Relaxed surfaces of Re3CoSi4 (R3)

Miller indices refer to the conventional cell with roughly a = 6.6 Å, c = 8.1 Å. A slab's termination, or an adsorbate's site, needn't be the most stable one. Unless it was free, the lattice is the bulk crystal's, which may come from another functional.

A (10-11) slab (3 Co, 9 Re and 12 Si atoms), relaxed in r2SCAN with the first 8 atoms held:
24
Lattice="4.7002 0 0 -0.0009 4.7002 0 0 0 27.3519" pbc="T T F"
Re 0.056 1.183 11.96
Si 1.111 3.588 12.002
Si 2.475 1.367 12.894
Re 3.516 3.546 13.058
Re 1.153 4.644 14.298
Si 0.219 2.225 14.481
Si 3.332 4.481 15.339
Co 2.422 2.278 15.392
Si 1.058 3.4 7.308
Re 0.069 1.082 7.548
Si 2.414 1.292 7.798
Re 3.399 3.557 8.354
Re 1.146 4.664 9.596
Si 0.195 2.295 9.789
Si 3.325 4.488 10.639
Co 2.415 2.284 10.732
Re 0.049 1.2 16.654
Si 1.139 3.603 16.716
Si 2.458 1.309 17.598
Re 3.543 3.535 17.702
Re 1.084 4.58 19.01
Si 0.083 2.178 19.395
Co 2.418 2.23 19.715
Si 3.39 0.019 19.944

A (11-20) slab (4 Co, 12 Re and 16 Si atoms), relaxed in r2SCAN with the first 12 atoms held:
32
Lattice="4.7002 0 0 0.0018 6.6477 0 0 0 27.297" pbc="T T F"
Re 3.546 0.796 11.908
Re 1.184 5.791 12.008
Co 2.278 3.22 12.784
Si 3.589 5.074 12.784
Si 4.48 2.539 13.391
Si 2.224 0.81 13.906
Re 4.643 0.02 14.437
Si 1.367 4.74 14.379
Re 3.546 4.12 15.231
Re 1.183 2.467 15.331
Si 3.588 1.75 16.108
Co 2.278 6.544 16.108
Si 2.292 0.561 7.31
Si 1.334 4.746 7.813
Re 4.637 0.077 7.907
Re 3.61 4.154 8.606
Re 1.125 2.42 8.71
Si 3.477 1.779 9.325
Co 2.282 6.498 9.555
Si 4.48 5.898 10.091
Si 2.209 4.138 10.546
Si 1.379 1.43 11.043
Re 4.632 3.319 11.085
Si 4.478 5.893 16.716
Si 2.263 4.15 17.226
Re 4.664 3.367 17.697
Si 1.352 1.411 17.897
Re 3.586 0.743 18.509
Re 1.174 5.729 18.625
Co 2.288 3.143 19.242
Si 3.509 5.043 19.413
Si 4.571 2.461 19.954

A (0001) slab (4 Co, 12 Re and 16 Si atoms), relaxed in r2SCAN with the first 12 atoms held:
32
Lattice="6.6464 0 0 -3.3232 5.756 0 0 0 24.6612" pbc="T T F"
Re -0.776 1.46 10.726
Re 2.447 4.354 10.726
Re -1.671 5.698 10.726
Si 0 3.837 11.529
Co 3.323 1.919 11.973
Si 4.918 0.298 12.688
Si 1.122 1.348 12.688
Si 3.929 4.11 12.688
Re -0.876 2.435 13.44
Re 1.653 3.779 13.44
Re -0.776 5.297 13.44
Si 3.323 1.919 14.243
Si 0.602 2.106 7.418
Si -1.8 4.182 7.418
Si 1.198 5.224 7.418
Re 2.459 0.543 8.063
Re 4.947 1.858 8.063
Re 2.564 3.355 8.063
Si 0 0 8.657
Co 0 3.837 9.291
Si 3.938 0.266 9.993
Si 1.584 2.213 9.993
Si 4.447 3.278 9.993
Co 0 0 14.596
Si 0.623 2.136 15.453
Si -1.785 4.149 15.453
Si 1.162 5.227 15.453
Re 2.432 0.523 16.076
Re 4.977 1.845 16.076
Re 2.56 3.388 16.076
Si 0 0 16.922
Co 0 3.837 16.928

A (01-12) slab (8 Co, 24 Re and 32 Si atoms), relaxed in r2SCAN with the first 24 atoms held:
64
Lattice="4.7002 0 0 0 13.2928 0 0 0 27.8154" pbc="T T F"
Co 2.423 0 12.054
Co 2.423 6.646 12.054
Re 0.056 4.976 12.177
Re 0.056 11.622 12.177
Re 1.154 2.447 12.954
Si 2.475 4.445 12.968
Re 1.154 9.093 12.954
Si 2.475 11.092 12.968
Si 3.333 1.595 13.574
Si 3.333 8.241 13.574
Si 1.111 0 13.908
Si 1.111 6.646 13.908
Re 3.516 5.87 14.625
Re 3.516 12.517 14.625
Si 0.219 3.929 14.696
Si 0.219 10.576 14.696
Co 2.422 3.323 15.378
Co 2.422 9.97 15.378
Re 0.055 1.653 15.501
Re 0.055 8.299 15.501
Si 2.475 1.122 16.292
Re 1.153 5.77 16.278
Si 2.475 7.768 16.292
Re 1.153 12.416 16.278
Si 1.161 13.065 7.233
Si 0.081 10.59 8.037
Si 0.092 3.863 8.054
Re 3.495 12.673 8.065
Re 3.606 6.003 8.298
Co 2.376 10.087 8.826
Re 4.691 1.541 8.877
Co 2.441 3.439 8.855
Re 4.628 8.241 8.907
Si 2.303 7.885 9.441
Si 2.366 1.202 9.478
Re 1.111 5.752 9.525
Re 1.144 12.377 9.69
Si 3.358 11.584 10.245
Si 3.272 4.936 10.367
Si 1.055 3.298 10.569
Si 1.073 9.949 10.6
Re 3.482 2.53 11.291
Si 0.257 7.263 11.35
Re 3.49 9.153 11.263
Si 0.232 0.636 11.364
Si 3.344 11.599 16.918
Si 3.363 4.958 16.957
Si 1.149 3.325 17.208
Si 1.142 9.97 17.267
Re 3.556 2.578 17.871
Re 3.551 9.179 17.904
Si 0.212 7.244 18.036
Si 0.238 0.598 18.205
Co 2.479 6.671 18.546
Co 2.465 0.084 18.634
Re 0.071 11.569 18.828
Re 0.191 4.971 18.899
Re 1.221 2.533 19.5
Si 2.614 4.491 19.642
Re 1.376 9.05 19.589
Si 2.451 11.346 19.618
Si 3.469 1.715 20.197
Si 0.995 6.772 20.3
Si 3.782 9.495 20.376

A (3-1-21) slab (5 Co, 15 Re and 20 Si atoms), relaxed in r2SCAN with the first 11 atoms held:
40
Lattice="4.7002 0 0 0.0027 10.5107 0 0 0 23.6215" pbc="T T F"
Re 4.644 3.7 10.026
Si 3.59 9.018 10.056
Si 1.368 8.197 11.464
Co 2.278 3.055 11.572
Re 1.184 5.739 11.648
Si 2.224 0.414 11.874
Si 4.48 2.217 11.931
Re 3.547 7.339 12.076
Re 4.646 10.007 12.128
Si 3.589 4.813 12.158
Si 1.367 3.993 13.565
Si 1.379 6.15 7.384
Co 2.238 0.835 7.575
Si 2.357 8.835 7.594
Si 4.494 0.181 7.676
Si 3.499 2.703 7.656
Re 1.141 3.7 7.696
Re 3.668 5.236 7.912
Re 4.688 8.025 7.977
Si 1.397 1.898 9.396
Co 2.272 7.264 9.511
Re 1.194 9.934 9.574
Si 2.274 4.643 9.779
Si 4.522 6.496 9.814
Re 3.58 1.037 10.004
Re 1.192 1.536 13.741
Co 2.23 9.344 13.697
Si 2.228 6.734 14.003
Si 4.497 8.542 14.041
Re 3.55 3.11 14.134
Si 3.568 0.569 14.214
Re 4.642 5.766 14.254
Co 2.301 5.082 15.644
Re 1.177 7.831 15.849
Si 1.367 10.286 15.924
Re 3.635 9.484 16.094
Re 4.534 1.632 16.194
Si 2.164 2.642 16.156
Si 4.547 4.19 16.177
Si 3.505 6.948 16.333

A (11-23) slab (5 Co, 15 Re and 20 Si atoms), relaxed in r2SCAN with the first 8 atoms held:
40
Lattice="4.7002 0 0 0.0009 10.5091 0 0 0 23.5738" pbc="T T F"
Si 4.48 0.228 11.484
Re 4.644 2.642 11.528
Re 3.546 5.287 11.464
Si 3.589 7.91 11.595
Si 1.367 6.291 11.783
Co 2.278 1.018 11.939
Re 1.184 8.873 12.03
Si 2.225 3.396 12.109
Si 4.576 2.289 7.262
Si 3.53 9.983 7.274
Re 3.636 7.445 7.391
Si 2.394 5.377 7.499
Si 1.401 8.375 7.516
Re 0.073 4.675 7.602
Co 2.303 3.043 7.799
Re 1.205 0.37 7.905
Re 3.546 1.053 9.345
Si 4.427 6.534 9.424
Re 4.623 8.96 9.442
Si 3.54 3.663 9.523
Si 1.34 2.071 9.654
Re 1.174 4.678 9.858
Co 2.258 7.337 9.881
Si 2.233 9.668 9.988
Si 3.572 1.631 13.648
Si 4.447 4.463 13.623
Re 3.591 9.48 13.555
Re 4.662 6.887 13.65
Si 1.38 10.486 13.895
Co 2.243 5.233 13.998
Re 1.166 2.604 14.154
Si 2.269 7.611 14.24
Re 4.537 0.54 15.614
Re 3.422 3.152 15.558
Si 4.441 8.649 15.882
Co 2.208 9.42 15.868
Si 1.273 4.254 16.014
Si 3.493 5.681 15.965
Re 1.11 6.664 16.071
Si 2.186 1.183 16.298

A (21-31) slab (5 Co, 15 Re and 20 Si atoms), relaxed in r2SCAN with the first 16 atoms held:
40
Lattice="4.7002 0 0 -0.0027 10.5107 0 0 0 25.5123" pbc="T T F"
Re 1.153 6.785 10.943
Co 2.421 9.362 10.878
Si 2.475 3.226 11.153
Si 1.112 0.609 11.464
Si 3.332 7.104 11.947
Si 0.219 4.703 12.189
Re 3.517 1.044 12.427
Re 0.054 8.951 12.501
Re 1.154 2.581 13.044
Co 2.422 5.158 12.979
Si 2.474 9.532 13.255
Si 1.111 6.916 13.565
Si 3.333 2.9 14.049
Si 0.22 0.499 14.291
Re 3.515 7.351 14.529
Re 0.055 4.746 14.603
Si 1.131 8.887 7.503
Si 0.055 2.431 8.02
Re 3.464 9.385 8.257
Re 0.056 6.883 8.588
Re 1.157 0.441 8.899
Si 2.414 7.3 8.895
Co 2.425 2.92 8.966
Si 1.171 4.75 9.049
Si 3.392 0.842 9.727
Si 0.209 8.973 10.105
Re 3.535 5.268 10.27
Re 0.057 2.714 10.442
Co 2.412 0.913 14.964
Si 2.473 5.303 15.336
Re 1.119 8.871 15.256
Si 1.176 2.63 15.776
Si 3.343 9.047 16.422
Re 3.55 3.109 16.543
Re 0.082 0.488 16.599
Si 0.105 6.883 16.612
Co 2.44 7.031 16.939
Re 1.057 4.664 17.153
Si 2.432 0.942 17.294
Si 3.404 5.197 17.907

A (10-14) slab (6 Co, 18 Re and 24 Si atoms), relaxed in r2SCAN with the first 16 atoms held:
48
Lattice="6.6464 0 0 0 8.1404 0 0 0 25.2205" pbc="T T F"
Si 2.717 7.627 11.098
Re 0.876 1.317 11.249
Co 0 4.028 11.612
Re 4.994 0.049 11.697
Si 5.051 5.794 11.746
Si 3.323 2.071 11.834
Si 2.201 4.805 12.096
Re 0.776 6.758 12.203
Si 6.04 2.2 13.017
Re 4.2 4.03 13.168
Co 3.323 6.742 13.531
Re 1.671 2.763 13.616
Si 1.728 0.368 13.665
Si 0 4.785 13.753
Si 5.524 7.518 14.016
Re 4.099 1.332 14.122
Si 2.735 2.335 7.538
Re 0.95 4.071 7.762
Si 3.293 4.758 7.845
Co 0.109 6.89 7.928
Si 5.167 0.416 7.957
Re 5.022 2.798 7.996
Si 2.174 7.627 8.188
Re 0.746 1.389 8.449
Si 5.573 5.105 8.364
Re 4.107 6.798 9.246
Co 3.324 1.333 9.732
Re 1.634 5.471 9.721
Si 1.759 3.116 9.932
Si 6.616 7.501 9.962
Si 5.505 2.152 10.243
Re 4.073 4.103 10.292
Si 2.678 4.864 14.949
Re 0.844 6.76 15.117
Co 6.642 1.294 15.336
Re 4.991 5.537 15.523
Si 5.015 3.096 15.596
Si 3.317 7.553 15.572
Si 2.155 2.147 16.128
Re 0.655 4.023 16.071
Re 4.243 1.248 16.908
Co 3.366 3.975 17.059
Si 6.049 7.661 17.105
Re 1.706 8.121 17.262
Si 6.643 1.922 17.549
Si 1.776 5.67 17.496
Re 4.049 6.57 17.649
Si 5.447 4.523 17.793
